Relaxed structures: amorphous Fe81B10Co9

A learned potential made each cell by melting and quenching, and DFT then relaxed it at 0 K.

A cell of the glass, with its volume free (B9Co9Fe79), relaxed in r2SCAN:
97
Lattice="10.3329 0 0 0 10.3329 0 0 0 10.3329" pbc="T T T"
B 9.239 0.028 0.15
Fe 5.249 3.649 0.212
Fe 4.975 1.29 0.316
Fe 9.133 5.08 0.337
Fe 4.478 7.679 0.274
Fe 2.962 10.054 0.293
B 6.789 2.274 0.402
Fe 2.685 2.457 0.433
Fe 7.253 0.157 0.591
Fe 0.621 1.045 0.575
Fe 8.785 2.142 0.734
Co 6.656 8.141 0.762
Fe 9.055 8.464 0.94
Fe 1.034 8.855 1.376
Fe 3.038 4.59 1.531
Fe 0.531 3.729 1.64
Fe 0.326 6.4 1.711
Fe 5.159 9.686 1.712
Fe 7.355 3.989 1.786
Fe 5.191 5.763 1.753
Fe 2.959 6.957 1.825
Fe 7.731 6.615 2.052
Fe 9.245 0.224 2.265
Fe 3.871 1.357 2.426
Fe 6.574 1.574 2.387
Co 1.535 0.9 2.603
Fe 5.062 3.527 2.939
Fe 3.143 9.185 2.93
Fe 7.367 9.182 2.931
Fe 9.471 2.538 3.239
Fe 2.335 3.061 3.168
Fe 5.403 7.723 3.317
Fe 9.66 8.085 3.324
B 1.109 9.361 3.354
Fe 8.987 5.165 3.474
Fe 1.522 7.301 3.611
Fe 1.104 4.99 3.775
Fe 6.405 5.39 3.816
Fe 5.11 0.095 4.011
B 3.544 7.35 3.988
Fe 3.739 5.255 4.113
Fe 10.284 0.331 4.321
B 5.738 2.071 4.327
Fe 7.48 3.247 4.352
Fe 7.482 0.8 4.485
Fe 7.777 7.197 4.512
Fe 2.604 0.381 4.875
Fe 3.807 2.647 4.922
Fe 1.038 2.305 4.993
Co 1.217 8.779 5.323
Fe 6.46 9.05 5.32
Fe 9.669 3.997 5.488
Fe 3.994 8.753 5.517
Fe 9.038 9.123 5.473
Fe 10.1 6.484 5.576
Fe 5.622 3.93 5.653
Fe 2.532 6.786 5.768
Fe 9.074 1.696 5.876
Fe 5.462 6.724 5.879
Fe 1.707 4.363 6.045
Fe 7.734 5.293 6.001
Fe 5.405 1.138 6.269
Fe 0.566 0.245 6.774
Fe 2.722 1.889 6.823
Fe 3.821 4.905 6.865
Co 7.657 0.162 6.961
Fe 7.809 7.789 6.971
Co 7.541 3.066 7.051
Fe 0.309 2.659 7.35
Co 0.277 7.915 7.413
Fe 5.584 9.32 7.532
Fe 2.478 9.202 7.593
B 9.302 9.469 7.58
Co 4 7.224 7.826
Fe 10.194 4.919 7.91
Fe 5.998 5.127 7.911
Fe 1.885 6.145 7.935
Fe 4.894 2.975 8.075
Fe 8.209 5.98 8.38
Fe 4.069 0.67 8.521
Fe 2.354 3.663 8.53
Fe 9.216 1.132 8.683
Fe 1.667 1.18 8.815
Fe 6.573 1.225 8.776
Fe 6.126 7.452 8.828
B 4.071 8.907 9.019
Fe 7.971 9.11 9.105
Co 0.375 9.496 9.25
Fe 7.744 3.551 9.324
Fe 3.919 5.493 9.588
Co 10.118 7.053 9.551
Fe 0.19 3.137 9.665
Fe 2.166 7.737 9.752
B 5.573 9.584 9.783
B 8.074 7.047 10.139
Fe 1.403 5.27 10.159
Fe 6.623 5.599 10.268

A cell of the glass, with its volume free (B11Co9Fe82), relaxed in r2SCAN:
102
Lattice="10.4764 0 0 0 10.4764 0 0 0 10.4764" pbc="T T T"
Fe 5.927 6.625 0.207
Fe 6.863 10.47 0.154
Fe 6.424 4.309 0.338
Fe 2.498 9.341 0.374
Fe 0.869 0.645 0.523
Fe 8.333 6.255 0.573
Fe 0.108 4.901 0.841
Fe 1.695 6.8 0.907
Fe 10.43 8.527 0.913
Fe 3.852 5.207 1.197
Fe 7.196 2.137 1.252
Co 9.779 2.59 1.302
Fe 5.343 8.652 1.268
Fe 1.77 3.249 1.51
Co 4.458 2.865 1.586
Fe 4.901 0.514 1.68
Fe 9.16 0.234 1.879
Co 8.256 4.28 1.853
Fe 7.83 8.404 2.061
Fe 2.776 1.221 2.359
B 0.635 1.548 2.436
Co 6.658 6.356 2.422
Fe 3.084 8.204 2.477
Fe 9.597 6.482 2.608
B 0.961 7.77 2.591
Fe 1.28 9.932 2.741
Fe 6.906 0.074 2.812
B 6.007 1.939 3.031
Fe 5.802 4.127 2.963
Fe 1.453 5.725 3.07
Fe 10.29 3.739 3.35
Fe 3.931 6.15 3.384
Fe 2.871 3.899 3.525
Fe 9.874 8.781 3.515
B 10.285 0.654 3.667
Fe 8.074 2.385 3.681
Fe 5.364 8.388 3.667
Fe 7.993 5.072 3.942
Fe 4.336 2.179 4.25
Fe 1.732 1.89 4.341
Fe 3.277 9.964 4.264
Fe 7.847 7.65 4.488
Fe 1.542 7.874 4.563
B 6.772 9.5 4.57
B 4.464 4.474 4.748
Fe 5.831 6.052 4.717
Fe 8.621 10.424 4.69
Co 6.097 0.907 5.016
Fe 10.031 6.108 5.062
Fe 0.9 10.293 5.201
Fe 6.36 3.545 5.287
Fe 9.96 1.879 5.354
Fe 0.761 3.958 5.53
Fe 2.494 5.628 5.451
Fe 3.781 7.561 5.505
Fe 8.802 3.825 5.742
Fe 9.898 8.47 5.937
Fe 5.036 9.515 5.913
Fe 3.211 3.369 6.027
Fe 7.654 5.868 6.243
Fe 3.455 0.818 6.443
Fe 7.734 1.625 6.548
Fe 7.442 9.325 6.463
Fe 5.956 7.438 6.8
Fe 2.026 8.955 6.799
Fe 5.042 5.124 6.859
Fe 1.357 1.879 7.022
Fe 9.918 0.141 7.073
Fe 0.764 6.858 7.122
Fe 5.272 2.439 7.257
Fe 1.53 4.492 7.649
Fe 9.478 5.201 7.618
Fe 7.211 3.899 7.717
Fe 3.193 6.439 7.771
Fe 8.681 7.742 7.832
Fe 5.864 0.248 7.945
Fe 9.663 2.711 7.859
Co 4.071 8.724 7.987
Fe 3.144 2.889 8.401
B 4.028 1.023 8.52
Fe 8.134 10.201 8.5
Fe 2.181 0.096 8.623
B 5.156 6.695 8.595
Fe 7.187 6.037 8.739
B 0.345 1.003 8.764
Fe 7.341 2.007 9.069
Co 1.725 7.858 9.126
Fe 6.234 8.514 9.052
Fe -0.001 9.357 9.095
B 0.142 4.522 9.173
Fe 4.665 4.746 9.256
Fe 10.129 6.604 9.504
Fe 1.004 2.751 9.691
Co 2.158 5.1 9.796
Fe 5.206 2.173 9.888
Fe 8.76 3.88 9.91
Co 4.53 10.072 9.938
Fe 9.216 1.147 10.053
Fe 3.83 7.356 10.092
Fe 8.327 8.488 10.196
B 3.246 3.494 10.417
Fe 3.07 1.411 10.467

A cell of the glass, with its volume free (B9Co9Fe79), relaxed in r2SCAN:
97
Lattice="10.3223 0 0 0 10.3223 0 0 0 10.3223" pbc="T T T"
Fe 5.88 6.167 0.055
Fe 0.551 10.124 0.119
Co 4.34 2.449 0.158
Co 8.251 5.522 0.172
Fe 9.953 7.485 0.527
Fe 5.743 8.464 0.538
Fe 10.32 4.72 0.844
Fe 9.162 1.377 1.001
Fe 5.42 0.505 1.116
Fe 0.956 2.429 1.11
Fe 3.584 6.941 1.128
Fe 7.852 3.553 1.343
Fe 2.734 0.859 1.443
B 5.963 2.635 1.418
Fe 2.658 4.152 1.477
Fe 7.77 7.366 1.598
Fe 5.035 4.531 1.66
Fe 1.684 8.573 1.723
B 7.006 5.446 1.949
Fe 9.288 9.313 2.006
Fe 4.175 9.168 2.337
B 0.776 4.045 2.544
Fe 0.632 0.541 2.646
Fe 1.352 6.12 2.596
Fe 5.501 6.893 2.561
Fe 7.153 1.399 2.662
Fe 4.331 2.229 2.732
B 3.663 5.714 2.747
B 9.967 7.422 2.68
Fe 6.749 9.349 2.701
Fe 9.071 5.449 2.757
Fe 9.365 2.873 3.06
Fe 1.703 2.416 3.435
Fe 6.576 3.807 3.427
Co 2.762 10.311 3.734
Fe 3.067 7.438 3.762
Fe 3.232 4.119 3.941
Fe 0.689 8.816 3.917
Fe 9.075 0.34 4.051
Co 7.094 6.087 4.09
Fe 8.4 8.023 4.068
Co 5.068 0.523 4.375
Co 0.588 4.455 4.424
Fe 5.208 8.331 4.46
B 3.233 1.785 4.65
Fe 4.84 5.717 4.782
Fe 0.005 6.705 4.795
Co 7.568 2.234 4.866
Fe 4.909 2.829 5.183
Fe 8.582 4.65 5.222
Fe 7.19 9.776 5.182
Fe 1.098 0.748 5.409
Fe 9.935 2.589 5.389
Fe 2.206 5.849 5.45
Fe 2.485 9.029 5.68
Fe 2.057 3.171 5.88
Fe 9.849 9.052 5.972
Fe 6.46 4.303 6.17
Fe 6.541 7.239 6.305
Fe 6.246 1.307 6.487
Fe 5.062 9.543 6.464
Fe 8.909 0.791 6.585
Fe 3.917 7.235 6.555
Fe 3.926 4.353 6.681
Fe 3.417 1.299 6.771
Fe 8.903 6.954 6.774
Fe 0.026 4.748 6.88
Fe 1.14 7.478 7.088
Co 8.148 2.896 7.361
Fe 0.604 2.347 7.572
Fe 7.454 9.409 7.599
Fe 1.024 10.282 7.808
Fe 2.162 5.337 7.866
Fe 5.416 5.736 7.927
Fe 3.214 9.282 7.943
B 2.835 3.146 7.965
Fe 7.857 5.152 8.046
Fe 5.093 2.695 8.105
B 7.25 1.141 8.177
Fe 5.519 8.255 8.456
Fe 9.628 8.697 8.519
Co 5.316 0.347 8.75
Fe 9.132 0.843 8.913
Fe 10.098 6.072 8.891
Fe 3.649 7.024 9.057
Fe 7.708 7.37 9.107
Fe 2.674 1.341 9.204
Fe 9.203 3.335 9.445
Fe 1.528 8.189 9.416
Fe 1.436 3.698 9.463
B 0.486 1.761 9.578
Fe 3.853 4.587 9.598
Fe 6.395 3.943 9.738
Fe 7.01 1.714 10.111
Fe 1.771 6.018 10.316
Fe 3.533 9.424 10.276
Fe 7.853 9.592 10.296

A cell of the glass, with its volume free (B11Co9Fe83), relaxed in r2SCAN:
103
Lattice="10.5134 0 0 0 10.5134 0 0 0 10.5134" pbc="T T T"
Fe 9.712 8.09 0.145
Fe 1.74 8.465 0.187
Fe 8.632 2.308 0.321
Fe 7.23 8.187 0.398
Fe 10.098 0.085 0.498
Co 9.977 4.366 0.509
Co 7.67 0.246 0.676
Fe 2.058 4.242 0.691
B 3.339 10.024 0.745
Fe 4.733 8.313 0.913
Fe 5.4 0.161 1.109
Fe 5.996 2.599 1.139
Fe 3.619 6.21 1.065
Fe 6.153 5.878 1.251
Fe 0.969 6.437 1.3
Fe 3.261 1.883 1.413
Fe 0.738 2.282 1.488
Fe 7.881 4.261 1.867
Fe 8.949 6.607 2.042
Fe 1.628 10.424 1.971
Fe 4.274 4.096 2.09
B 9.467 2.942 2.212
Fe 0.106 8.701 2.264
Fe 8.402 9.334 2.283
B 7.031 7.594 2.383
Fe 2.605 7.962 2.519
B 2.066 3.399 2.615
Fe 0.212 4.616 2.717
Fe 3.864 10.002 2.821
Fe 7.325 1.391 2.919
Fe 9.805 0.946 2.961
Fe 4.912 7.134 3.141
Fe 6.189 9.361 3.1
Fe 2.583 5.508 3.181
Fe 4.893 1.642 3.405
Co 2.244 1.433 3.587
Fe 6.105 3.821 3.602
Fe 7.091 6.056 3.737
Fe 0.568 6.935 3.665
Fe 8.483 3.353 4.004
Fe 3.267 3.427 4.233
Fe 8.558 7.905 4.15
Fe 0.364 2.827 4.28
Fe 1.795 9.294 4.351
Fe 10.069 9.676 4.475
Fe 9.334 5.493 4.587
Co 7.769 10.283 4.623
B 3.328 0.105 4.725
Co 4.189 8.701 4.848
Fe 5.469 0.144 5.24
Fe 1.131 5.034 5.177
Fe 2.64 7.077 5.171
Fe 4.925 6.148 5.31
Fe 7.031 2.13 5.434
B 3.271 5.064 5.525
Fe 1.272 0.889 5.647
Fe 6.428 8.229 5.57
Fe 9.3 1.289 5.685
Fe 4.968 3.493 5.803
Fe 6.878 4.885 5.798
Fe 0.248 7.497 5.904
Fe 3.663 1.548 6.001
Fe 8.314 6.802 6.267
B 0.698 9.441 6.298
Fe 8.873 3.752 6.381
Fe 2.421 3.494 6.508
Co 8.907 9.203 6.502
Fe 2.81 9.707 6.668
B 5.579 1.673 6.856
B 6.178 6.575 7.026
Fe 7.079 0.076 7.139
Fe 0.301 2.674 7.148
Co 2.228 5.92 7.206
Fe 10.338 5.528 7.291
Fe 4.426 7.815 7.274
Fe 6.739 3.227 7.629
Fe 4.603 5.141 7.669
Co 4.683 0.154 7.773
Fe 0.204 0.133 7.891
Fe 7.201 8.098 8.021
Fe 2.285 1.439 8.05
Fe 7.625 5.505 8.099
Fe 1.495 8.189 8.109
Fe 8.706 1.745 8.201
Fe 4.299 2.754 8.177
Fe 9.633 7.8 8.264
Co 9.344 4.008 8.814
Fe 1.946 4.117 8.759
Fe 8.56 9.926 9.126
Fe 6.478 1.526 9.349
Fe 3.072 6.484 9.31
Fe 3.657 9.043 9.301
Fe 5.659 6.699 9.412
B 0.261 9.369 9.436
Fe 6.004 9.556 9.384
Fe 0.527 6.049 9.534
Fe 0.4 2.316 9.612
Fe 4.133 1.031 9.839
B 2.639 2.514 9.95
Fe 6.86 4.093 9.915
Fe 1.787 0.378 10.108
Fe 4.364 4.165 10.141
Fe 8.381 6.072 10.252
